Relaxed structures: P21/c Mg3P2O8(011) on Pm-3m Sr3BiN(110)

2 cells of Mg3P2O8(011) on 3 of Sr3BiN(110), with [100] along [001]; the film is strained by +4.1% and −1.6% in the plane and −1.2% along its normal. The learned potential PET-MAD placed the film on the substrate, for up to three pairs of terminations. DFT then relaxed up to 6 Å on each side of the interface, with the rest of the substrate held and the rest of the film rigid, and the same atoms of each slab alone.

The interface (18 Bi, 48 Mg, 18 N, 128 O, 32 P and 54 Sr atoms), relaxed in r2SCAN+rVV10:
298
Lattice="5.2091 0 0 0 22.1005 0 0 0 60.48" pbc="T T F"
Sr 2.605 2.093 7.927
Sr 2.605 9.46 7.927
Sr 2.605 16.827 7.927
Sr 0.003 7.148 9.25
Sr 0.003 14.515 9.25
Sr 0.003 21.881 9.25
N 2.601 0.215 9.319
N 2.601 7.582 9.319
N 2.601 14.949 9.319
Bi 0.001 3.574 9.458
Bi 0.001 10.941 9.458
Bi 0.001 18.308 9.458
Sr 2.607 5.397 10.986
Sr 2.607 12.764 10.986
Sr 2.607 20.131 10.986
Sr 2.605 1.712 11.335
Sr 2.605 9.079 11.335
Sr 2.605 16.446 11.335
Bi 0 0 13.013
Sr 0 3.683 13.013
N 2.605 3.683 13.013
Bi 0 7.367 13.013
Sr 0 11.05 13.013
N 2.605 11.05 13.013
Bi 0 14.734 13.013
Sr 0 18.417 13.013
N 2.605 18.417 13.013
Sr 2.605 1.842 14.855
Sr 2.605 5.525 14.855
Sr 2.605 9.209 14.855
Sr 2.605 12.892 14.855
Sr 2.605 16.575 14.855
Sr 2.605 20.259 14.855
Sr 0 0 16.696
N 2.605 0 16.696
Bi 0 3.683 16.696
Sr 0 7.367 16.696
N 2.605 7.367 16.696
Bi 0 11.05 16.696
Sr 0 14.734 16.696
N 2.605 14.734 16.696
Bi 0 18.417 16.696
Sr 2.605 1.842 18.538
Sr 2.605 5.525 18.538
Sr 2.605 9.209 18.538
Sr 2.605 12.892 18.538
Sr 2.605 16.575 18.538
Sr 2.605 20.259 18.538
Bi 0 0 20.38
Sr 0 3.683 20.38
N 2.605 3.683 20.38
Bi 0 7.367 20.38
Sr 0 11.05 20.38
N 2.605 11.05 20.38
Bi 0 14.734 20.38
Sr 0 18.417 20.38
N 2.605 18.417 20.38
Sr 2.605 1.842 22.221
Sr 2.605 5.525 22.221
Sr 2.605 9.209 22.221
Sr 2.605 12.892 22.221
Sr 2.605 16.575 22.221
Sr 2.605 20.259 22.221
Sr 5.181 7.283 23.984
N 2.573 7.366 23.998
Bi 5.187 11.012 24.013
Sr 0.006 14.666 24.045
Bi 5.191 3.632 24.095
N 2.605 14.628 24.119
Bi 0.035 18.273 24.098
N 2.623 21.99 24.118
Sr 0.014 0.045 24.15
Sr 2.552 9.096 25.77
Sr 2.57 12.79 25.813
Sr 2.667 20.163 25.827
Sr 2.546 5.486 25.949
Sr 2.686 16.366 25.999
Sr 2.58 1.668 26.294
Bi 5.128 7.412 27.39
Sr 5.148 10.8 27.614
Bi 5.155 14.316 27.651
Sr 0.127 18.133 27.739
Bi 0.067 21.77 27.716
Sr 5.112 3.705 27.836
N 2.557 3.756 27.755
N 2.769 18.065 28.034
N 2.536 10.73 28.121
Sr 2.505 8.508 29.331
Sr 2.55 12.781 29.515
Mg 2.629 16.575 29.506
Sr 2.775 20.059 29.477
Mg 2.365 4.429 29.594
O 0.619 16.81 29.837
O 0.433 5.062 29.991
O 0.276 19.135 30.661
O 2.675 14.885 31.011
P 0.052 17.618 30.979
P 5.172 6.012 31.084
O 3.644 6.278 31.063
O 0.732 7.381 31.05
O 3.718 17.481 31.086
O 2.763 3.475 31.212
O 2.315 9.218 31.981
O 2.057 11.692 32.06
O 4.134 21.729 32.091
Mg 0.307 8.899 32.21
O 4.419 10.642 32.185
O 2.456 19.862 32.242
Mg 0.346 20.291 32.19
O 0.773 17.209 32.284
O 1.543 22.08 32.253
O 0.467 5.463 32.446
P 2.802 14.696 32.513
Mg 2.355 6.366 32.641
P 2.902 10.522 32.558
P 2.672 3.347 32.708
P 2.788 21.309 32.694
Mg 0.113 1.273 32.832
Mg 0.331 12.491 32.812
Mg 2.667 17.822 32.774
O 3.981 13.734 32.868
O 1.449 14.215 33.109
O 3.776 2.404 33.238
O 1.271 2.89 33.155
O 3.226 15.974 33.303
O 3.024 4.689 33.442
O 4.594 7.889 33.747
Mg 5.128 15.364 33.777
O 4.736 19.061 33.754
Mg 5.008 4.171 33.867
O 2.841 10.407 34.108
O 2.926 21.381 34.219
O 1.772 7.567 34.401
O 1.895 18.622 34.609
O 0.374 0.955 34.802
O 0.391 12.071 34.762
P 0.315 7.281 34.859
P 0.402 18.38 34.87
O 0.216 16.868 35.029
O 0.177 5.782 35.075
Mg 3.241 8.704 35.163
Mg 3.337 19.761 35.288
Mg 2.161 0.412 35.616
Mg 2.161 11.462 35.616
O 5.105 3.324 35.806
O 5.105 14.374 35.806
P 5.11 1.798 36.019
P 5.11 12.848 36.019
O 5.013 8.012 36.122
O 5.013 19.062 36.122
O 3.687 1.399 36.417
O 3.687 12.449 36.417
O 2.398 9.761 36.638
O 2.398 20.811 36.638
Mg 0.505 4.861 36.83
Mg 0.505 15.911 36.83
O 0.956 1.395 37.069
O 0.956 12.445 37.069
O 2.268 4.033 37.552
O 2.268 15.083 37.552
O 4.15 5.762 37.685
O 1.66 6.385 37.685
O 4.15 16.812 37.685
O 1.66 17.435 37.685
P 2.739 5.38 38.145
P 2.739 16.43 38.145
Mg 2.57 2.008 38.159
Mg 5.176 7.53 38.159
P 2.406 9.684 38.172
Mg 2.57 13.058 38.159
Mg 5.176 18.581 38.159
P 2.406 20.734 38.172
O 3.487 8.68 38.631
O 0.996 9.302 38.634
O 3.487 19.73 38.631
O 0.996 20.352 38.634
O 2.878 11.032 38.764
O 2.878 22.082 38.764
O 4.185 2.619 39.25
O 4.185 13.67 39.25
Mg 4.639 10.203 39.486
Mg 4.639 21.253 39.486
O 2.745 5.302 39.68
O 2.745 16.352 39.68
O 1.454 2.619 39.899
O 1.454 13.669 39.899
O 0.129 7.047 40.197
O 0.129 18.097 40.197
P 0.033 2.215 40.298
P 0.033 13.265 40.298
O 0.044 0.688 40.507
O 0.044 11.738 40.507
Mg 2.982 3.601 40.701
Mg 2.982 14.651 40.701
Mg 1.873 6.374 41.07
Mg 1.873 17.425 41.07
O 4.816 9.286 41.261
O 4.816 20.337 41.261
P 4.821 7.761 41.473
P 4.821 18.811 41.473
O 4.725 2.924 41.576
O 4.725 13.975 41.576
O 3.398 7.362 41.871
O 3.398 18.412 41.871
O 2.11 4.674 42.092
O 2.11 15.724 42.092
Mg 0.216 10.823 42.285
Mg 0.216 21.873 42.285
O 0.667 7.357 42.524
O 0.667 18.407 42.524
O 1.979 9.995 43.006
O 1.979 21.046 43.006
O 3.861 0.674 43.139
O 1.371 1.297 43.139
O 3.861 11.724 43.139
O 1.371 12.348 43.139
P 2.45 0.293 43.6
Mg 4.888 2.443 43.613
P 2.117 4.596 43.626
Mg 2.281 7.971 43.614
P 2.45 11.343 43.6
Mg 4.888 13.493 43.613
P 2.117 15.647 43.626
Mg 2.281 19.021 43.614
O 3.198 3.592 44.085
O 0.707 4.214 44.088
O 3.198 14.643 44.085
O 0.707 15.265 44.088
O 2.59 5.944 44.218
O 2.59 16.994 44.218
O 3.897 8.582 44.704
O 3.897 19.632 44.704
Mg 4.351 5.115 44.94
Mg 4.351 16.165 44.94
O 2.456 0.215 45.134
O 2.456 11.265 45.134
O 1.165 8.582 45.353
O 1.165 19.632 45.353
O 5.05 1.959 45.651
O 5.05 13.01 45.651
P 4.954 8.177 45.752
P 4.954 19.227 45.752
O 4.965 6.651 45.962
O 4.965 17.701 45.962
Mg 2.693 9.564 46.156
Mg 2.693 20.614 46.156
Mg 1.567 1.266 46.548
Mg 1.567 12.316 46.548
O 4.547 4.202 46.73
O 4.547 15.252 46.73
P 4.524 2.675 46.928
P 4.524 13.726 46.928
O 4.447 8.934 47.006
O 4.447 19.984 47.006
O 3.091 2.282 47.3
O 3.091 13.332 47.3
O 1.827 10.586 47.59
O 1.827 21.636 47.59
Mg 5.107 5.754 47.811
Mg 5.107 16.804 47.811
O 0.354 2.233 47.989
O 0.354 13.284 47.989
O 1.679 5.005 48.506
O 1.679 16.056 48.506
O 3.542 6.754 48.632
O 3.542 17.805 48.632
O 1.037 7.33 48.69
O 1.037 18.381 48.69
Mg 4.62 8.498 48.939
Mg 4.62 19.549 48.939
Mg 1.985 2.963 49.072
P 1.898 10.578 49.132
Mg 1.985 14.013 49.072
P 1.898 21.628 49.132
P 2.141 6.341 49.174
P 2.141 17.391 49.174
O 2.31 0.918 49.638
O 3.071 9.679 49.599
O 2.31 11.969 49.638
O 3.071 20.729 49.599
O 0.511 10.147 49.658
O 0.511 21.197 49.658
O 3.684 3.537 50.027
O 3.684 14.587 50.027
Mg 4.194 0.297 50.201
Mg 4.194 11.347 50.201
O 2.206 6.258 50.686
O 2.206 17.308 50.686
O 0.932 3.54 50.813
O 0.932 14.59 50.813
P 4.681 3.142 51.185
P 4.681 14.192 51.185
O 4.667 1.633 51.403
O 4.667 12.683 51.403
Mg 2.499 4.535 51.467
Mg 2.499 15.585 51.467
O 4.141 3.948 52.369
O 4.141 14.998 52.369

The strained slab of P21/c Mg3P2O8(011) alone (48 Mg, 128 O and 32 P atoms), relaxed in r2SCAN+rVV10:
208
Lattice="5.2091 0 0 0 22.1005 0 0 0 36" pbc="T T F"
O 0.636 5.769 6.514
O 0.636 16.819 6.514
Mg 2.285 5.177 7.403
Mg 2.286 16.227 7.403
O 0.115 8.076 7.488
O 0.114 19.125 7.488
P 0.098 6.568 7.704
P 0.099 17.618 7.704
O 3.848 6.173 8.072
O 3.848 17.223 8.072
O 2.586 3.461 8.203
O 2.586 14.511 8.203
Mg 0.593 9.421 8.677
Mg 0.593 20.471 8.677
O 1.09 6.166 8.862
O 1.091 17.216 8.862
O 2.48 8.795 9.239
O 4.277 10.617 9.224
O 2.479 19.845 9.239
O 4.277 21.667 9.224
O 1.72 0.037 9.276
O 1.72 11.088 9.276
P 2.65 3.375 9.714
P 2.889 10.186 9.748
P 2.65 14.425 9.714
P 2.889 21.236 9.748
Mg 2.795 6.751 9.813
Mg 2.795 17.802 9.812
Mg 0.168 1.213 9.945
Mg 0.168 12.264 9.945
O 3.759 2.39 10.191
O 3.759 13.44 10.192
O 1.252 2.954 10.253
O 1.252 14.005 10.253
O 3.107 4.711 10.385
O 3.107 15.761 10.385
O 4.432 7.491 10.893
O 4.432 18.541 10.893
Mg 4.9 3.962 11.07
Mg 4.9 15.013 11.07
O 2.955 10.18 11.29
O 2.955 21.23 11.29
O 1.695 7.439 11.581
O 1.695 18.489 11.581
O 0.34 0.778 11.879
O 0.34 11.828 11.879
P 0.262 7.043 11.954
P 0.262 18.093 11.954
O 0.24 5.516 12.15
O 0.24 16.566 12.15
Mg 3.219 8.449 12.338
Mg 3.219 19.499 12.338
Mg 2.096 0.152 12.731
Mg 2.096 11.202 12.731
O 5.04 3.064 12.921
O 5.04 14.114 12.921
P 5.045 1.538 13.134
P 5.045 12.588 13.134
O 4.949 7.752 13.236
O 4.949 18.802 13.236
O 3.622 1.139 13.531
O 3.622 12.189 13.531
O 2.333 9.501 13.752
O 2.333 20.551 13.752
Mg 0.44 4.601 13.945
Mg 0.44 15.651 13.945
O 0.891 1.135 14.184
O 0.891 12.185 14.184
O 2.203 3.773 14.666
O 2.203 14.823 14.666
O 4.085 5.502 14.8
O 1.595 6.125 14.799
O 4.085 16.552 14.8
O 1.595 17.175 14.799
Mg 2.505 1.748 15.274
P 2.674 5.12 15.26
Mg 5.111 7.27 15.273
P 2.341 9.424 15.286
Mg 2.505 12.798 15.274
P 2.674 16.171 15.26
Mg 5.111 18.32 15.273
P 2.341 20.474 15.286
O 3.422 8.42 15.745
O 0.931 9.042 15.748
O 3.422 19.47 15.745
O 0.931 20.092 15.748
O 2.813 10.772 15.878
O 2.813 21.822 15.878
O 4.12 2.36 16.364
O 4.12 13.41 16.364
Mg 4.574 9.943 16.6
Mg 4.574 20.993 16.6
O 2.68 5.042 16.794
O 2.68 16.092 16.794
O 1.389 2.359 17.013
O 1.389 13.409 17.013
O 0.064 6.787 17.312
O 0.064 17.837 17.312
P 5.178 1.954 17.412
P 5.178 13.005 17.412
O 5.188 0.428 17.622
O 5.188 11.478 17.622
Mg 2.917 3.341 17.816
Mg 2.917 14.391 17.816
Mg 1.808 6.114 18.185
Mg 1.808 17.165 18.185
O 4.752 9.026 18.375
O 4.752 20.076 18.375
P 4.756 7.501 18.588
P 4.756 18.551 18.588
O 4.66 2.664 18.69
O 4.66 13.714 18.69
O 3.334 7.101 18.985
O 3.334 18.152 18.985
O 2.045 4.414 19.206
O 2.045 15.464 19.206
Mg 0.151 10.563 19.399
Mg 0.151 21.613 19.399
O 0.603 7.097 19.638
O 0.603 18.147 19.638
O 1.915 9.735 20.12
O 1.915 20.786 20.12
O 3.796 0.414 20.254
O 1.306 1.037 20.253
O 3.796 11.464 20.254
O 1.306 12.088 20.253
P 2.385 0.033 20.714
Mg 4.823 2.183 20.727
P 2.053 4.336 20.741
Mg 2.216 7.711 20.728
P 2.385 11.083 20.714
Mg 4.823 13.233 20.727
P 2.053 15.387 20.741
Mg 2.216 18.761 20.728
O 3.133 3.332 21.199
O 0.642 3.954 21.203
O 3.133 14.383 21.199
O 0.642 15.005 21.203
O 2.525 5.684 21.332
O 2.525 16.734 21.332
O 3.832 8.322 21.819
O 3.832 19.372 21.819
Mg 4.286 4.855 22.054
Mg 4.286 15.905 22.054
O 2.392 11.005 22.248
O 2.392 22.055 22.248
O 1.101 8.322 22.467
O 1.101 19.372 22.467
O 4.985 1.699 22.766
O 4.985 12.75 22.766
P 4.889 7.917 22.866
P 4.889 18.967 22.866
O 4.9 6.391 23.076
O 4.9 17.441 23.076
Mg 2.628 9.304 23.27
Mg 2.628 20.354 23.27
Mg 1.502 1.006 23.663
Mg 1.502 12.056 23.663
O 4.482 3.942 23.845
O 4.482 14.992 23.845
P 4.459 2.415 24.042
P 4.459 13.466 24.042
O 4.382 8.674 24.121
O 4.382 19.724 24.121
O 3.026 2.022 24.414
O 3.026 13.072 24.414
O 1.762 10.326 24.705
O 1.762 21.376 24.705
Mg 5.042 5.494 24.925
Mg 5.042 16.544 24.925
O 0.289 1.973 25.104
O 0.289 13.024 25.104
O 1.614 4.745 25.62
O 1.614 15.796 25.62
O 3.477 6.494 25.747
O 3.477 17.544 25.747
O 0.972 7.07 25.804
O 0.972 18.121 25.804
Mg 4.556 8.238 26.054
Mg 4.556 19.288 26.054
Mg 1.92 2.703 26.186
P 1.833 10.318 26.247
Mg 1.92 13.753 26.186
P 1.833 21.368 26.247
P 2.076 6.081 26.289
P 2.076 17.131 26.289
O 3.006 9.419 26.714
O 3.006 20.469 26.714
O 2.245 0.658 26.753
O 0.446 9.887 26.773
O 2.245 11.709 26.753
O 0.446 20.937 26.773
O 3.619 3.277 27.142
O 3.619 14.327 27.142
Mg 4.13 0.037 27.316
Mg 4.13 11.087 27.316
O 2.142 5.998 27.801
O 2.142 17.048 27.801
O 0.867 3.28 27.928
O 0.867 14.33 27.928
P 4.616 2.882 28.299
P 4.616 13.932 28.299
O 4.603 1.373 28.518
O 4.603 12.423 28.518
Mg 2.434 4.275 28.581
Mg 2.434 15.325 28.581
O 4.076 3.688 29.483
O 4.076 14.738 29.483
